Relaxed surfaces of NbCuO3 (R3c)

Miller indices refer to the conventional cell with roughly a = 5.2 Å, c = 13.9 Å. A slab's termination, or an adsorbate's site, needn't be the most stable one. Unless it was free, the lattice is the bulk crystal's, which may come from another functional.

A (10-11) slab (12 Cu, 12 Nb and 36 O atoms), relaxed in r2SCAN with the first 24 atoms held:
60
Lattice="5.192 0 0 0 9.9623 0 0 0 27.6583" pbc="T T F"
O 0.622 1.454 11.692
Cu 2.596 1.476 11.678
O 3.218 6.435 11.692
Cu 0 6.457 11.678
O 1.615 4.104 12.196
O 4.211 9.085 12.196
Nb 0 3.18 12.712
Nb 2.596 8.161 12.712
O 3.589 1.965 13.312
O 0.993 6.946 13.312
Cu 2.596 4.643 13.822
O 4.57 4.621 13.836
Cu 0 9.624 13.822
O 1.974 9.602 13.836
O 0.981 2.29 14.34
O 3.577 7.271 14.34
Nb 2.596 1.366 14.856
Nb 0 6.347 14.856
O 4.199 0.151 15.456
O 1.603 5.132 15.456
Cu 0 2.829 15.966
O 3.218 2.807 15.98
O 0.622 7.788 15.98
Cu 2.596 7.81 15.966
Cu 1.788 8.706 7.218
O 2.92 0.196 7.282
O 0.716 7.236 7.307
Cu 4.782 0.037 7.681
O 3.992 2.74 7.755
Nb 2.79 1.654 8.568
Cu 0.319 3.204 8.623
O 3.613 5.57 8.941
Nb 5.06 6.786 8.863
O 0.895 0.635 8.987
O 1.925 3.371 9.468
O 4.484 8.395 9.533
O 3.605 0.996 10.12
O 1.071 6 10.079
Nb 2.724 4.87 10.565
Nb 0.161 9.911 10.638
O 4.184 3.778 11.137
O 1.583 8.75 11.167
O 1.588 0.488 16.403
O 4.153 5.501 16.441
Nb 0.118 9.48 16.962
Nb 2.634 4.628 17.087
O 3.58 8.338 17.52
O 1.053 3.328 17.555
O 4.493 0.947 18.091
O 1.857 6.003 18.18
O 0.88 8.699 18.647
O 3.581 3.79 18.678
Nb 5.02 2.6 18.765
Cu 0.233 6.194 19.028
Nb 2.754 7.813 19.099
O 3.89 6.642 19.905
Cu 4.801 9.344 19.939
O 0.647 2.175 20.348
O 2.939 9.282 20.348
Cu 1.769 0.745 20.416

A (10-11) slab (6 Cu, 6 Nb and 18 O atoms), relaxed in r2SCAN with the first 13 atoms held:
30
Lattice="5.192 0 0 -2.596 4.9812 0 0 0 27.1399" pbc="T T F"
O 0.622 1.454 11.174
Cu 2.596 1.476 11.16
O 1.615 4.104 11.678
Nb 0 3.18 12.194
O 3.589 1.965 12.794
O -0.622 4.621 13.318
Cu 2.596 4.643 13.304
O 0.981 2.29 13.822
Nb 2.596 1.366 14.338
O 4.199 0.151 14.938
Cu 0 2.829 15.448
O 3.218 2.807 15.462
O 1.615 0.475 15.966
O 3.7 2.337 7.228
Cu -0.066 3.202 8.12
O 1.142 0.449 8.451
Nb 2.47 1.847 8.453
O 1.632 3.51 8.921
O 3.67 1.034 9.658
Nb -2.476 4.904 10.129
O -1.051 3.709 10.601
Nb 2.662 4.615 16.575
O 1.031 3.332 17.001
O 4.417 1.016 17.547
O -1.657 3.671 18.16
Cu 2.767 1.203 18.588
Nb 0.135 2.951 18.585
O 1.088 1.515 19.446
Cu 4.946 0.253 19.732
O 0.756 4.293 19.659

A (02-21) slab (20 Cu, 20 Nb and 60 O atoms), relaxed in r2SCAN with the first 36 atoms held:
100
Lattice="5.192 0 0 0 19.2362 0 0 0 25.8864" pbc="T T F"
O 4.211 7.408 11.246
O 1.615 17.026 11.246
O 0.993 4.996 11.292
Nb 2.596 6.351 11.296
O 3.589 14.614 11.292
Nb 0 15.969 11.296
Cu 0 0.128 11.831
O 3.218 0.101 11.834
O 0.622 9.72 11.834
Cu 2.596 9.746 11.831
O 1.603 2.416 12.402
Nb 0 3.771 12.406
O 3.577 4.828 12.356
O 4.199 12.035 12.402
Nb 2.596 13.389 12.406
O 0.981 14.446 12.356
O 1.974 7.14 12.945
Cu 0 7.166 12.942
Cu 2.596 16.784 12.942
O 4.57 16.758 12.945
Nb 2.596 1.192 13.517
O 4.211 2.248 13.467
O 3.589 9.455 13.512
Nb 0 10.81 13.517
O 1.615 11.867 13.467
O 0.993 19.073 13.512
O 0.622 4.56 14.055
Cu 2.596 4.586 14.052
Cu 0 14.205 14.052
O 3.218 14.178 14.055
O 4.199 6.875 14.623
Nb 2.596 8.23 14.627
O 0.981 9.287 14.577
O 1.603 16.493 14.623
Nb 0 17.848 14.627
O 3.577 18.905 14.577
O 1.928 5.257 6.993
O 4.299 14.947 7.163
O 3.194 10.746 7.412
Cu 4.101 9.21 7.465
Cu 0.813 6.569 7.615
Cu 3.232 16.298 7.727
O 1.474 12.843 7.834
O 4.213 3.048 7.862
Nb 2.725 4.171 8.222
O 4.816 7.773 8.358
Nb 5.187 13.885 8.359
O 2.121 17.565 8.454
Cu 2.915 7.497 8.735
Cu 0.28 17.29 8.737
O 1.497 2.861 8.842
Nb 2.406 11.475 8.876
O 3.699 0.52 9.047
O 0.997 10.186 9.128
O 4.064 12.655 9.201
Nb 4.952 1.86 9.284
O 3.194 5.284 9.596
O 0.654 15.058 9.614
O 1.009 0.491 10.08
O 3.587 9.983 10.135
Nb 2.546 18.462 10.128
O 1.632 7.579 10.173
Nb 5.149 8.932 10.161
O 4.207 17.256 10.195
Cu 2.262 2.734 10.634
O 4.308 2.756 10.748
Cu 0.071 12.297 10.734
O 1.986 12.279 10.801
O 1.954 2.028 15.117
Cu 0.025 2.082 15.177
O 4.259 11.582 15.167
Cu 2.178 11.705 15.256
Nb 5.155 5.573 15.72
O 1.63 6.767 15.692
O 4.214 16.337 15.708
O 3.614 4.356 15.788
O 1.016 13.888 15.832
Nb 2.56 15.297 15.786
O 3.246 9.09 16.309
O 0.707 18.547 16.303
Nb 4.962 12.576 16.597
O 4.072 1.738 16.747
O 1.025 4.217 16.781
O 3.685 13.838 16.863
Nb 2.473 3.055 17.076
Cu 2.917 6.821 17.091
O 1.521 11.512 17.066
Cu 0.286 16.281 17.137
O 4.834 6.646 17.529
O 2.129 16.102 17.482
Nb 0.051 0.544 17.559
Nb 2.762 10.237 17.689
O 4.238 11.345 18.048
O 1.505 1.603 18.052
Cu 3.275 17.366 18.206
Cu 0.858 7.836 18.279
Cu 4.137 5.215 18.45
O 3.212 3.687 18.599
O 4.375 18.704 18.757
O 1.984 9.139 18.917

A (11-26) slab (24 Cu, 24 Nb and 72 O atoms), relaxed in r2SCAN with the first 44 atoms held:
120
Lattice="8.9928 0 0 -2.9976 14.0744 0 0 0 25.2942" pbc="T T F"
Cu 0 1.502 10.895
Cu 1.499 5.02 10.895
Cu 2.998 8.539 10.895
Cu 4.496 12.057 10.895
O 6.002 5.497 11.296
O 0.007 12.534 11.296
O -0.214 5.761 11.538
O 3.205 5.77 11.546
O 2.784 12.798 11.538
O 6.202 12.807 11.546
Nb 5.995 0.615 11.864
Nb 7.494 4.134 11.864
Nb 0 7.652 11.864
Nb 1.499 11.171 11.864
O 2.784 2.71 11.966
O 6.202 2.702 11.958
O 0.207 9.739 11.958
O 5.781 9.748 11.966
O 0.007 2.975 12.208
O 3.004 10.012 12.208
Cu 4.496 3.417 12.647
Cu 5.995 6.935 12.647
Cu -1.499 10.454 12.647
Cu 0 13.973 12.647
O 7.501 0.375 13.048
O 1.506 7.412 13.048
O 1.285 0.639 13.29
O 4.703 0.648 13.298
O -1.292 7.685 13.298
O 4.283 7.676 13.29
Nb 1.499 2.53 13.616
Nb 2.998 6.049 13.616
Nb 4.496 9.567 13.616
Nb 5.995 13.086 13.616
O 1.706 4.617 13.71
O 7.28 4.626 13.719
O 1.285 11.663 13.719
O 4.703 11.654 13.71
O 4.503 4.89 13.961
O -1.492 11.927 13.961
Cu 7.494 1.814 14.399
Cu 0 5.332 14.399
Cu 1.499 8.851 14.399
Cu 2.998 12.369 14.399
O -0.127 4.633 7.228
O 0.322 7.403 7.539
Cu 1.384 1.306 7.692
O 8.547 1.622 7.671
Cu 7.401 5.615 7.75
Cu -1.258 8.28 7.728
O 2.663 9.268 7.673
O 5.869 1.058 7.766
Cu 6.191 11.205 7.905
O 3.317 12.574 7.857
Cu 4.255 0.015 8.049
O 3.096 1.705 8.142
O 6.254 9.297 8.066
Nb 7.408 0.153 8.422
O 5.944 13.011 8.411
Nb -0.03 3.398 8.527
O 5.818 5.936 8.532
Nb 1.859 7.673 8.461
O -0.166 12.953 8.531
Cu 5.448 2.68 8.635
O 2.986 6.246 8.638
Nb 3.019 10.883 8.617
O 1.537 3.618 9.548
O 4.318 3.83 9.667
O 4.474 10.569 9.681
O 7.665 3.654 9.845
O 1.669 10.946 9.829
Nb 4.648 5.797 9.887
Nb -1.31 12.779 9.938
Nb 3.112 2.204 9.992
Nb 6.183 9.186 10.016
O -1.756 10.895 9.954
O 7.322 0.641 10.218
O 1.675 0.773 10.241
O 1.287 7.912 10.245
O 4.715 7.872 10.21
O -1.432 8.052 10.527
O 4.549 1.088 10.564
O 2.942 2.281 14.849
O 5.928 9.392 14.92
O 5.832 2.565 15.08
O -0.193 9.533 15.12
O 3.168 9.51 15.145
O 0.145 2.69 15.153
O 6.257 6.527 15.309
Nb -1.632 8.241 15.285
Nb 4.442 1.179 15.35
Nb 5.91 4.661 15.38
Nb -0.114 11.668 15.451
O 5.785 13.777 15.514
O 2.832 6.583 15.558
O 0.011 6.787 15.652
O 0.172 13.575 15.671
O 2.908 13.768 15.769
O 4.715 4.498 16.744
Nb 1.444 6.481 16.748
O 1.476 11.159 16.73
O -1.358 11.47 16.726
Nb 4.457 13.994 16.816
Cu 2.2 0.652 16.879
O 7.507 4.413 16.886
Nb 2.55 9.688 16.92
Nb 0.014 3.064 16.986
O 4.204 1.635 17.16
Cu 3.003 4.223 17.229
O 7.225 8.106 17.233
Cu 7.291 6.213 17.418
O 1.205 4.694 17.504
Cu 6.049 11.739 17.53
Cu 5.71 9.085 17.608
O 7.704 1.699 17.69
O 1.318 2.033 17.718
Cu 5.891 1.981 17.682
O 1.715 8.083 17.704
O 4.091 9.891 17.839
O 4.575 12.709 18.064
